Relaxed surfaces of AlTi4N3 (P63/mmc)

Miller indices refer to the conventional cell with roughly a = 3.0 Å, c = 23.4 Å. A slab's termination, or an adsorbate's site, needn't be the most stable one. Unless it was free, the lattice is the bulk crystal's, which may come from another functional.

A (0001) slab (2 Al, 6 N and 8 Ti atoms), relaxed in RPBE with the first 8 atoms held:
16
Lattice="3.0122 0 0 -1.5061 2.6086 0 0 0 36.0634" pbc="T T F"
Ti 0 0 6.12
N 0 1.739 7.241
Ti 1.506 0.87 8.469
N 0 0 9.742
Ti 0 1.739 11.014
N 1.506 0.87 12.233
Ti 0 0 13.384
Al 0 1.739 15.649
Ti 0 0 17.916
N 1.506 0.87 19.062
Ti 0 1.739 20.284
N 0 0 21.558
Ti 1.506 0.87 22.822
N 0 1.739 24.044
Ti 0 0 25.2
Al 1.506 0.87 27.462

A (0001) slab with O added as an adsorbate (8 Al, 24 N, 1 O and 32 Ti atoms), relaxed in RPBE with the first 32 atoms held:
65
Lattice="6.0243 0 0 -3.0122 5.2172 0 0 0 36.0634" pbc="T T F"
Al 1.506 0.87 6.096
Al 4.518 0.87 6.096
Al 0 3.478 6.096
Al 3.012 3.478 6.096
Ti 0 0 8.359
Ti 3.012 0 8.359
Ti -1.506 2.609 8.359
Ti 1.506 2.609 8.359
N 0 1.739 9.514
N 3.012 1.739 9.514
N -1.506 4.348 9.514
N 1.506 4.348 9.514
Ti 1.506 0.87 10.735
Ti 4.518 0.87 10.735
Ti 0 3.478 10.735
Ti 3.012 3.478 10.735
N 0 0 12.007
N 3.012 0 12.007
N -1.506 2.609 12.007
N 1.506 2.609 12.007
Ti 0 1.739 13.28
Ti 3.012 1.739 13.28
Ti -1.506 4.348 13.28
Ti 1.506 4.348 13.28
N 1.506 0.87 14.499
N 4.518 0.87 14.499
N 0 3.478 14.499
N 3.012 3.478 14.499
Ti 0 0 15.649
Ti 3.012 0 15.649
Ti -1.506 2.609 15.649
Ti 1.506 2.609 15.649
Al 0 1.739 17.919
Al 3.012 1.74 17.918
Al -1.507 4.347 17.918
Al 1.507 4.347 17.918
Ti 0 0 20.183
Ti 3.012 0 20.178
Ti -1.506 2.608 20.183
Ti 1.506 2.608 20.183
N 1.507 0.869 21.333
N 4.517 0.869 21.333
N 0 3.479 21.333
N 3.012 3.478 21.331
Ti 0 1.739 22.552
Ti 3.012 1.736 22.557
Ti -1.503 4.349 22.557
Ti 1.503 4.349 22.557
N 0 0.001 23.82
N 3.012 0 23.816
N -1.505 2.608 23.82
N 1.505 2.608 23.82
Ti 1.485 0.882 25.089
Ti 4.539 0.882 25.089
Ti 0 3.454 25.089
Ti 3.012 3.478 25.095
N 0 1.739 26.328
N 3.012 1.741 26.306
N -1.508 4.347 26.306
N 1.508 4.347 26.306
Ti 3.012 0 27.364
Ti 1.555 2.637 27.509
Ti 4.469 2.637 27.509
Ti 3.012 5.16 27.509
O 3.012 3.478 28.589

A (0001) slab with O added as an adsorbate (8 Al, 24 N, 1 O and 32 Ti atoms), relaxed in RPBE with the first 32 atoms held:
65
Lattice="6.0243 0 0 -3.0122 5.2172 0 0 0 36.0634" pbc="T T F"
Al 1.506 0.87 6.096
Al 4.518 0.87 6.096
Al 0 3.478 6.096
Al 3.012 3.478 6.096
Ti 0 0 8.359
Ti 3.012 0 8.359
Ti -1.506 2.609 8.359
Ti 1.506 2.609 8.359
N 0 1.739 9.514
N 3.012 1.739 9.514
N -1.506 4.348 9.514
N 1.506 4.348 9.514
Ti 1.506 0.87 10.735
Ti 4.518 0.87 10.735
Ti 0 3.478 10.735
Ti 3.012 3.478 10.735
N 0 0 12.007
N 3.012 0 12.007
N -1.506 2.609 12.007
N 1.506 2.609 12.007
Ti 0 1.739 13.28
Ti 3.012 1.739 13.28
Ti -1.506 4.348 13.28
Ti 1.506 4.348 13.28
N 1.506 0.87 14.499
N 4.518 0.87 14.499
N 0 3.478 14.499
N 3.012 3.478 14.499
Ti 0 0 15.649
Ti 3.012 0 15.649
Ti -1.506 2.609 15.649
Ti 1.506 2.609 15.649
Al 0 1.739 17.918
Al 3.012 1.739 17.917
Al -1.506 4.348 17.917
Al 1.506 4.348 17.917
Ti 0 0 20.18
Ti 3.012 0 20.181
Ti -1.506 2.608 20.18
Ti 1.506 2.608 20.18
N 1.504 0.871 21.33
N 4.52 0.871 21.33
N 0 3.476 21.33
N 3.012 3.478 21.331
Ti 3.012 1.743 22.549
Ti -1.509 4.346 22.549
Ti 1.509 4.346 22.549
Ti 0 1.739 22.556
N 3.012 0 23.808
N 1.513 2.612 23.816
N 4.512 2.612 23.816
N 3.012 5.209 23.816
Ti 1.524 0.859 25.08
Ti 4.5 0.859 25.08
Ti 0 3.499 25.08
Ti 3.012 3.478 25.141
N 0 1.739 26.176
N 3.012 1.742 26.335
N -1.509 4.346 26.335
N 1.509 4.346 26.335
Ti 3.012 0 27.391
Ti 0 0.087 27.497
Ti -1.431 2.565 27.497
Ti 1.431 2.565 27.497
O 0 1.739 28.638
